Relaxed structures from a DFT study of interstitial F in amorphous In-Zn oxide (In:Zn = 1:5)

They can include metastable forms and reference structures, such as a clean host or a free molecule. Learned potentials proposed many of the starting structures, and made any amorphous part.

A periodic cell (FIn12O78Zn60, charge -1), relaxed in r2SCAN:
151
Lattice="12.2209 0 0 0 12.2209 0 0 0 12.2209" pbc="T T T"
O 5.26 6.791 0.009
Zn 7.636 1.163 0.099
In 4.914 11.626 0.237
Zn 3.529 5.868 0.344
O 5.574 1.717 0.445
Zn 10.322 6.054 0.479
Zn 6.601 5.478 0.613
O 11.964 0.702 0.742
Zn 3.542 2.152 0.713
O 2.888 3.987 0.656
O 0.016 5.657 0.678
O 0.385 10.205 0.653
Zn 10.293 1.889 0.803
In 10.706 11.16 0.824
Zn 1.499 11.812 0.832
Zn 0.192 3.722 1.108
O 10.342 7.969 1.054
O 9.137 0.26 1.188
Zn 1.212 8.46 1.191
O 7.058 9.169 1.185
O 8.438 5.845 1.28
In 4.92 8.508 1.273
O 2.996 7.535 1.433
Zn 8.387 7.832 1.59
O 7.924 2.72 2.034
O 5.442 4.713 1.972
O 10.681 3.244 2.116
O 4.923 10.641 2.119
In 5.879 2.75 2.369
Zn 2.921 4.236 2.636
Zn 9.019 4.418 2.586
O 3.743 2.385 2.677
Zn 0.179 5.862 2.679
O 1.996 11.824 2.727
Zn 8.584 1.052 2.852
O 0.979 4.096 2.95
Zn 6.665 10.177 2.875
O 10.824 10.522 2.918
O 0.621 7.788 2.96
O 5.696 7.582 3.074
In 10.78 8.229 3.279
Zn 2.593 7.529 3.408
O 8.707 8.709 3.433
Zn 3.509 10.814 3.408
Zn 5.134 5.823 3.526
O 10.636 6.075 3.502
Zn 0.208 11.49 3.492
O 7.486 11.801 3.492
O 3.148 5.754 3.843
Zn 9.11 10.713 3.83
Zn 11.18 2.432 3.888
In 2.554 1.329 4.033
O 0.437 1.184 4.229
Zn 7.13 7.923 4.316
O 2.982 9.181 4.295
O 6.192 2.192 4.394
O 9.545 1.445 4.485
O 8.491 4.552 4.553
O 4.093 0.008 4.731
Zn 6.086 0.229 4.707
Zn 8.036 2.708 4.884
Zn 1.086 4.102 4.94
O 6.337 9.687 4.872
Zn 10.296 5.194 5.193
O 5.304 4.905 5.253
O 0.376 10.811 5.339
O 2.693 3.021 5.361
Zn 4.726 3.072 5.442
Zn 4.606 9.078 5.442
O 11.446 3.63 5.472
O 10.832 8.256 5.542
Zn 7.11 5.178 5.839
O 9.267 10.934 5.756
Zn 3.41 5.665 5.858
Zn 1.911 9.86 5.872
O 1.193 5.773 5.968
O 7.443 7.114 6.045
Zn 0.186 7.317 5.982
Zn 0.616 0.43 6.053
Zn 11.003 10.092 6.257
O 4.159 7.395 6.397
In 9.339 0.619 6.588
Zn 9.261 7.579 6.649
O 6.383 12.073 6.622
In 7.406 10.263 6.661
O 8.274 2.347 6.805
O 3.572 10.145 6.853
O 2.244 0.707 7.046
In 4.237 12.143 6.99
O 11.324 0.938 7.143
O 4.727 2.108 7.166
O 10.019 5.797 7.155
O 1.262 8.401 7.216
Zn 11.514 2.859 7.264
Zn 5.867 7.23 7.287
Zn 9.004 4.067 7.672
O 7.113 4.467 7.699
O 3.103 4.813 7.665
Zn 6.528 2.51 7.784
In 2.731 2.659 7.776
Zn 3.149 8.364 7.767
O 6.119 9.124 7.834
O 8.929 9.177 7.831
Zn 1.131 5.27 7.857
O 11.55 10.568 8.042
O 0.821 3.38 8.305
O 8.561 12.033 8.655
Zn 0.177 12.213 8.678
O 10.212 3.117 8.835
Zn 0.305 9.009 8.763
O 5.464 6.425 9.034
Zn 7.622 8.435 9.078
Zn 3.753 5.675 9.203
O 4.726 11.868 9.214
In 10.297 6.489 9.299
Zn 5.015 9.953 9.283
Zn 6.966 5.304 9.442
O 0.061 5.798 9.388
In 9.945 10.542 9.405
Zn 6.712 0.088 9.49
O 8.285 6.713 9.479
O 6.894 1.992 9.607
O 3.707 8.451 9.571
O 1.445 0.899 9.735
Zn 9.464 1.431 9.68
F 1.503 10.255 9.732
O 10.957 8.451 9.761
Zn 11.627 3.909 9.982
O 10.933 0.189 10.133
Zn 3.253 0.624 10.108
O 3.731 2.642 10.076
O 6.554 9.192 10.462
Zn 5.301 7.678 10.552
Zn 5.582 2.779 10.779
O 2.688 5.555 10.751
Zn 2.288 3.599 10.97
O 10.142 5.108 10.979
Zn 2.528 9.118 10.989
Zn 0.16 1.167 11.11
Zn 8.629 3.993 11.206
O 6.75 4.38 11.165
Zn 0.873 6.186 11.174
O 9.104 2.186 11.492
O 0.431 3.13 11.452
O 0.982 8.064 11.492
O 9.63 10.139 11.495
O 6.786 11.801 11.495
Zn 11.288 8.714 11.689
Zn 7.686 10.058 11.794
O 4.072 9.774 11.931
O 3.065 0.426 12.178

A periodic cell (FIn12O78Zn60, charge -1), relaxed in HSE06:
151
Lattice="12.2209 0 0 0 12.2209 0 0 0 12.2209" pbc="T T T"
O 3.098 0.362 0.002
O 5.246 6.776 0.023
Zn 7.664 1.066 0.088
Zn 3.5 5.881 0.344
In 4.927 11.594 0.275
Zn 10.325 6.083 0.477
O 5.707 1.637 0.551
Zn 3.63 2.206 0.573
Zn 6.598 5.478 0.639
O 0.359 10.188 0.648
O 11.968 0.675 0.69
O 2.814 4.052 0.697
O 0.015 5.681 0.663
Zn 10.314 1.883 0.802
In 10.703 11.158 0.826
Zn 1.502 11.794 0.825
O 10.344 7.994 1.048
Zn 0.231 3.752 1.09
O 9.15 0.264 1.204
Zn 1.2 8.447 1.197
O 7.065 9.164 1.184
O 8.447 5.853 1.281
In 4.933 8.487 1.283
O 2.997 7.557 1.444
Zn 8.392 7.833 1.601
O 5.452 4.674 1.979
O 10.712 3.252 2.084
O 4.922 10.599 2.134
O 7.952 2.776 2.214
In 5.893 2.726 2.4
O 3.739 2.362 2.605
Zn 2.918 4.211 2.647
Zn 9.042 4.458 2.621
Zn 0.155 5.87 2.662
O 1.986 11.77 2.723
Zn 8.581 1.042 2.865
Zn 6.665 10.156 2.884
O 10.804 10.514 2.904
O 0.97 4.12 2.955
O 0.603 7.788 2.971
O 5.725 7.555 3.066
In 10.769 8.227 3.276
Zn 2.585 7.523 3.405
O 8.704 8.704 3.443
Zn 3.509 10.791 3.417
Zn 5.128 5.803 3.514
O 10.612 6.078 3.489
Zn 0.203 11.451 3.475
O 7.481 11.787 3.492
O 3.15 5.75 3.846
Zn 9.105 10.7 3.846
In 2.556 1.304 3.941
Zn 11.184 2.434 3.86
O 0.449 1.177 4.163
Zn 7.129 7.917 4.338
O 2.981 9.165 4.313
O 6.176 2.171 4.417
O 9.559 1.439 4.491
O 8.487 4.58 4.604
O 4.07 0.014 4.721
Zn 6.072 0.211 4.71
Zn 8.043 2.721 4.845
Zn 1.066 4.139 4.914
O 6.336 9.678 4.889
Zn 10.293 5.203 5.199
O 2.677 2.996 5.296
O 5.291 4.893 5.256
O 0.342 10.782 5.321
Zn 4.737 3.056 5.446
O 11.439 3.634 5.447
O 10.819 8.25 5.537
Zn 4.599 9.081 5.466
O 9.247 10.951 5.767
Zn 7.086 5.184 5.863
Zn 3.422 5.682 5.856
Zn 1.897 9.867 5.867
Zn 0.551 0.416 5.973
O 1.186 5.787 5.967
Zn 0.191 7.344 5.991
O 7.426 7.114 6.069
Zn 10.974 10.084 6.273
O 4.158 7.399 6.428
In 9.326 0.637 6.57
O 6.345 12.066 6.626
Zn 9.246 7.578 6.662
In 7.397 10.28 6.671
O 8.249 2.346 6.785
O 3.557 10.159 6.847
O 2.188 0.655 6.978
In 4.21 12.141 6.996
O 11.307 0.945 7.107
O 4.657 2.108 7.201
Zn 11.457 2.867 7.239
O 10.026 5.804 7.161
O 1.253 8.416 7.228
Zn 5.862 7.254 7.32
In 2.598 2.643 7.5
O 3.091 4.766 7.645
Zn 8.974 4.08 7.658
O 7.084 4.453 7.716
Zn 6.503 2.507 7.787
Zn 1.125 5.267 7.848
Zn 3.141 8.398 7.773
O 6.127 9.145 7.842
O 8.938 9.204 7.824
O 11.559 10.592 8.043
O 0.799 3.371 8.227
Zn 0.202 0.043 8.643
O 8.556 12.035 8.636
O 10.189 3.139 8.823
Zn 0.31 9.048 8.778
O 5.457 6.417 9.053
Zn 7.645 8.449 9.071
Zn 3.767 5.628 9.17
O 4.718 11.868 9.195
In 10.309 6.509 9.293
Zn 5.032 9.956 9.314
O 0.057 5.792 9.375
O 8.304 6.714 9.411
In 9.962 10.592 9.393
Zn 6.695 0.083 9.475
Zn 6.977 5.321 9.452
O 6.924 1.981 9.598
O 3.715 8.465 9.567
O 1.494 0.942 9.704
Zn 9.43 1.455 9.669
O 10.962 8.457 9.762
F 1.504 10.272 9.768
Zn 11.6 3.928 9.97
O 10.94 0.241 10.075
Zn 3.286 0.654 10.162
O 6.569 9.152 10.461
O 3.841 2.558 10.607
Zn 5.285 7.672 10.566
O 2.689 5.555 10.713
Zn 5.734 2.768 10.887
Zn 2.272 3.636 10.996
O 10.149 5.147 10.968
Zn 2.554 9.123 10.997
Zn 0.175 1.18 11.067
O 6.817 4.403 11.184
Zn 0.877 6.203 11.151
Zn 8.682 3.997 11.255
O 0.413 3.142 11.42
O 9.093 2.174 11.512
O 1.005 8.07 11.492
O 9.639 10.185 11.47
O 6.763 11.755 11.467
Zn 11.313 8.747 11.682
Zn 7.69 10.03 11.782
O 4.121 9.742 11.934
